Relaxed structures: Cmcm TlI(001) on P-4m2 AlGaAs2(100) [zincblende (110)]

3 cells of TlI(001) on 4 of AlGaAs2(100), with [110] along [011]; the film is strained by +1.7% and +0.7% in the plane and −1.1% along its normal. The learned potential PET-MAD placed the film on the substrate, for up to three pairs of terminations. DFT then relaxed up to 6 Å on each side of the interface, with the rest of the substrate held and the rest of the film rigid, and the same atoms of each slab alone.

The interface (24 Al, 48 As, 24 Ga, 21 I and 21 Tl atoms), relaxed in r2SCAN+rVV10:
138
Lattice="3.9959 5.6719 0 -11.9877 5.6719 0 0 0 53.76" pbc="T T F"
As -5.997 4.082 6.594
As -2.001 4.082 6.594
As 1.995 4.082 6.594
As -5.997 9.754 6.594
Ga -7.995 5.254 7.286
Ga -3.999 5.254 7.286
Ga -0.003 5.254 7.286
Ga -7.995 10.925 7.286
Al -5.994 2.846 8.725
Al -1.998 2.846 8.725
Al 1.998 2.847 8.725
Al -5.994 8.518 8.725
As -0.002 1.431 8.843
As -7.994 7.103 8.843
As -3.998 7.103 8.843
As -0.002 7.103 8.843
As -5.991 4.216 10.798
As -1.995 4.216 10.798
As 2.001 4.216 10.798
Ga -7.988 5.654 10.841
Ga -3.992 5.654 10.841
Ga 0.004 5.654 10.841
As -5.991 9.888 10.798
Ga -7.988 11.325 10.841
As 0 1.421 12.819
Al -5.994 2.836 12.819
Al -1.998 2.836 12.819
Al 1.998 2.836 12.819
As -7.992 7.093 12.819
As -3.996 7.093 12.819
As 0 7.093 12.819
Al -5.994 8.508 12.819
Ga 0 0 14.817
As -5.994 4.251 14.817
As -1.998 4.251 14.817
As 1.998 4.251 14.817
Ga -7.992 5.672 14.817
Ga -3.996 5.672 14.817
Ga 0 5.672 14.817
As -5.994 9.923 14.817
As 0 1.421 16.815
Al -5.994 2.836 16.815
Al -1.998 2.836 16.815
Al 1.998 2.836 16.815
As -7.992 7.093 16.815
As -3.996 7.093 16.815
As 0 7.093 16.815
Al -5.994 8.508 16.815
Ga 0 0 18.813
As -5.994 4.251 18.813
As -1.998 4.251 18.813
As 1.998 4.251 18.813
Ga -7.992 5.672 18.813
Ga -3.996 5.672 18.813
Ga 0 5.672 18.813
As -5.994 9.923 18.813
As 0 1.421 20.811
Al -5.994 2.836 20.811
Al -1.998 2.836 20.811
Al 1.998 2.836 20.811
As -7.992 7.093 20.811
As -3.996 7.093 20.811
As 0 7.093 20.811
Al -5.994 8.508 20.811
Ga 0 0 22.809
As -5.994 4.251 22.809
As -1.998 4.251 22.809
As 1.998 4.251 22.809
Ga -7.992 5.672 22.809
Ga -3.996 5.672 22.809
Ga 0 5.672 22.809
As -5.994 9.923 22.809
As -0.005 1.408 24.803
Al -5.992 2.849 24.819
Al -2.003 2.832 24.793
As -7.987 7.085 24.823
As -3.989 7.09 24.808
As -0.008 7.082 24.825
Al -9.992 8.496 24.8
Al -5.986 8.504 24.8
As -5.987 4.268 26.83
As -2.012 4.295 26.79
As 1.983 4.255 26.791
Ga -7.982 5.682 26.847
Ga -4.014 5.717 26.842
As -5.971 9.931 26.793
Ga -7.991 11.308 26.786
Ga 0.013 5.706 26.873
Al -2.067 2.437 28.321
Al -1.961 8.343 28.673
Al -10.034 8.375 28.658
Al -5.97 8.394 28.675
As -0.023 1.302 28.821
As -3.985 7.009 28.899
As -7.993 7.068 28.866
As -0.019 6.912 29.02
I -5.951 9.675 31.02
I -5.795 3.838 31.146
I 1.652 3.88 31.113
Tl -2.76 5.507 31.163
Tl -0.274 0.778 31.727
Tl -7.821 6.758 31.739
I -4.638 6.481 34.025
I -2.163 2.705 34.125
Tl -7.742 4.121 34.063
Tl -0.81 6.364 34.22
Tl -10.284 8.055 34.317
I -7.59 9.979 34.467
Tl -0.514 0.822 36.739
Tl -3.178 4.603 36.739
I 0.725 4.588 36.732
I -8.599 6.478 36.732
Tl -5.841 8.385 36.739
I -1.939 8.369 36.732
I -2.19 2.487 39.315
Tl 1.711 2.464 39.311
Tl -7.613 4.355 39.311
Tl -0.953 6.246 39.311
I -4.854 6.268 39.315
I -7.518 10.049 39.315
Tl -0.514 0.822 41.897
Tl -3.178 4.603 41.897
I 0.725 4.588 41.89
I -8.599 6.478 41.89
Tl -5.841 8.385 41.897
I -1.939 8.369 41.89
I -2.241 2.461 44.536
I -4.905 6.242 44.536
I -7.569 10.024 44.536
Tl 1.673 2.423 44.562
Tl -7.65 4.314 44.562
Tl -0.99 6.204 44.562
Tl -0.673 0.735 47.032
Tl -3.337 4.516 47.032
Tl -6.001 8.297 47.032
I 0.536 4.446 47.093
I -8.787 6.336 47.093
I -2.127 8.227 47.093

The strained slab of Cmcm TlI(001) alone (21 I and 21 Tl atoms), relaxed in r2SCAN+rVV10:
42
Lattice="3.9959 5.6719 0 -11.9877 5.6719 0 0 0 28.8" pbc="T T F"
I 0.571 4.434 6.663
I -8.757 6.324 6.664
I -2.105 8.211 6.664
Tl -0.751 0.744 6.76
Tl -3.427 4.518 6.76
Tl -6.082 8.305 6.757
Tl 1.659 2.384 9.147
Tl -7.667 4.274 9.148
Tl -1.008 6.162 9.145
I -2.297 2.47 9.191
I -4.961 6.254 9.191
I -7.623 10.035 9.191
Tl -0.534 0.819 11.83
Tl -3.198 4.6 11.83
I 0.704 4.584 11.823
I -8.62 6.475 11.823
Tl -5.862 8.382 11.83
I -1.96 8.366 11.823
I -2.21 2.484 14.406
Tl 1.69 2.461 14.402
Tl -7.633 4.352 14.402
Tl -0.974 6.242 14.402
I -4.874 6.265 14.406
I -7.538 10.046 14.406
Tl -0.534 0.819 16.988
Tl -3.198 4.6 16.988
I 0.704 4.584 16.981
I -8.62 6.475 16.981
Tl -5.862 8.382 16.988
I -1.96 8.366 16.981
I -2.261 2.458 19.628
I -4.925 6.239 19.628
I -7.589 10.02 19.628
Tl 1.653 2.42 19.654
Tl -7.671 4.311 19.654
Tl -1.011 6.201 19.654
Tl -0.694 0.732 22.123
Tl -3.357 4.513 22.123
Tl -6.021 8.294 22.123
I 0.516 4.443 22.184
I -8.808 6.333 22.184
I -2.148 8.224 22.184

The interface (24 Al, 48 As, 24 Ga, 21 I and 21 Tl atoms), relaxed in r2SCAN+rVV10:
138
Lattice="3.9959 5.6719 0 -11.9877 5.6719 0 0 0 53.76" pbc="T T F"
As -0.009 1.241 6.588
As -8.001 6.913 6.588
As -4.005 6.913 6.588
As -0.009 6.913 6.588
Al -2.006 2.427 7.245
Al -9.998 8.099 7.245
Al -6.002 8.099 7.245
Al -2.006 8.099 7.245
Ga 0 0.022 8.736
Ga -7.992 5.694 8.736
Ga -3.996 5.694 8.736
Ga 0 5.694 8.736
As -5.995 4.26 8.827
As -1.999 4.26 8.827
As 1.997 4.26 8.827
As -5.995 9.932 8.827
As -0.003 1.405 10.802
Al -2 2.828 10.828
As -7.995 7.076 10.802
As -3.999 7.076 10.802
As -0.003 7.076 10.802
Al -9.992 8.499 10.828
Al -5.996 8.499 10.828
Al -2 8.5 10.828
Ga 0 0 12.813
As -5.994 4.251 12.813
As -1.998 4.251 12.813
As 1.998 4.251 12.813
Ga -7.992 5.672 12.813
Ga -3.996 5.672 12.813
Ga 0 5.672 12.813
As -5.994 9.923 12.813
As 0 1.421 14.811
Al -5.994 2.836 14.811
Al -1.998 2.836 14.811
Al 1.998 2.836 14.811
As -7.992 7.093 14.811
As -3.996 7.093 14.811
As 0 7.093 14.811
Al -5.994 8.508 14.811
Ga 0 0 16.809
As -5.994 4.251 16.809
As -1.998 4.251 16.809
As 1.998 4.251 16.809
Ga -7.992 5.672 16.809
Ga -3.996 5.672 16.809
Ga 0 5.672 16.809
As -5.994 9.923 16.809
As 0 1.421 18.807
Al -5.994 2.836 18.807
Al -1.998 2.836 18.807
Al 1.998 2.836 18.807
As -7.992 7.093 18.807
As -3.996 7.093 18.807
As 0 7.093 18.807
Al -5.994 8.508 18.807
Ga 0 0 20.805
As -5.994 4.251 20.805
As -1.998 4.251 20.805
As 1.998 4.251 20.805
Ga -7.992 5.672 20.805
Ga -3.996 5.672 20.805
Ga 0 5.672 20.805
As -5.994 9.923 20.805
As 0 1.421 22.803
Al -5.994 2.836 22.803
Al -1.998 2.836 22.803
Al 1.998 2.836 22.803
As -7.992 7.093 22.803
As -3.996 7.093 22.803
As 0 7.093 22.803
Al -5.994 8.508 22.803
As -6.003 4.236 24.827
As -2.003 4.238 24.8
As 2.004 4.238 24.823
Ga -7.992 5.677 24.806
Ga -4.002 5.661 24.779
Ga 0 5.655 24.787
As -5.991 9.913 24.813
Ga -7.984 11.334 24.786
As 0.024 1.431 26.769
Al -1.996 2.804 26.791
As -7.983 7.099 26.816
As -4.001 7.136 26.77
As -0.012 7.099 26.769
Al -5.98 2.869 26.884
Al -9.974 8.514 26.854
Al -6.008 8.54 26.854
Ga -4.051 5.285 28.301
Ga -7.959 5.446 28.609
Ga -0.027 5.482 28.576
Ga -7.969 11.194 28.608
As -2.025 4.121 28.827
As 2.008 4.188 28.893
As -5.991 9.811 28.929
As -5.985 4.077 29.027
I 0.046 1.21 30.996
I -0.345 6.709 31.122
I -7.801 6.68 31.164
Tl -4.872 8.296 31.278
Tl -2.297 3.605 31.76
Tl 2.199 4.06 31.812
Tl -9.772 6.964 33.994
I -6.642 9.355 34.009
I -4.151 5.605 34.113
Tl -6.793 3.616 34.195
Tl -0.315 5.291 34.315
I -1.59 1.509 34.463
Tl -2.505 3.715 36.732
I 1.397 3.699 36.725
Tl -11.829 5.605 36.732
I -7.927 5.589 36.725
Tl -5.169 7.496 36.732
I -1.267 7.48 36.725
I -1.517 1.598 39.308
Tl -6.94 3.466 39.304
I -4.181 5.38 39.308
Tl -0.281 5.357 39.304
Tl -9.604 7.247 39.304
I -6.845 9.161 39.308
Tl -2.505 3.715 41.89
I 1.397 3.699 41.883
Tl -11.829 5.605 41.89
I -7.927 5.589 41.883
Tl -5.169 7.496 41.89
I -1.267 7.48 41.883
I -1.568 1.572 44.529
I -4.232 5.354 44.529
I -6.896 9.135 44.529
Tl -6.978 3.425 44.555
Tl -0.318 5.316 44.555
Tl -9.642 7.206 44.555
Tl -2.664 3.627 47.025
Tl -5.329 7.409 47.025
Tl -7.992 11.19 47.025
I 1.209 3.557 47.085
I -8.115 5.448 47.085
I -1.455 7.338 47.085
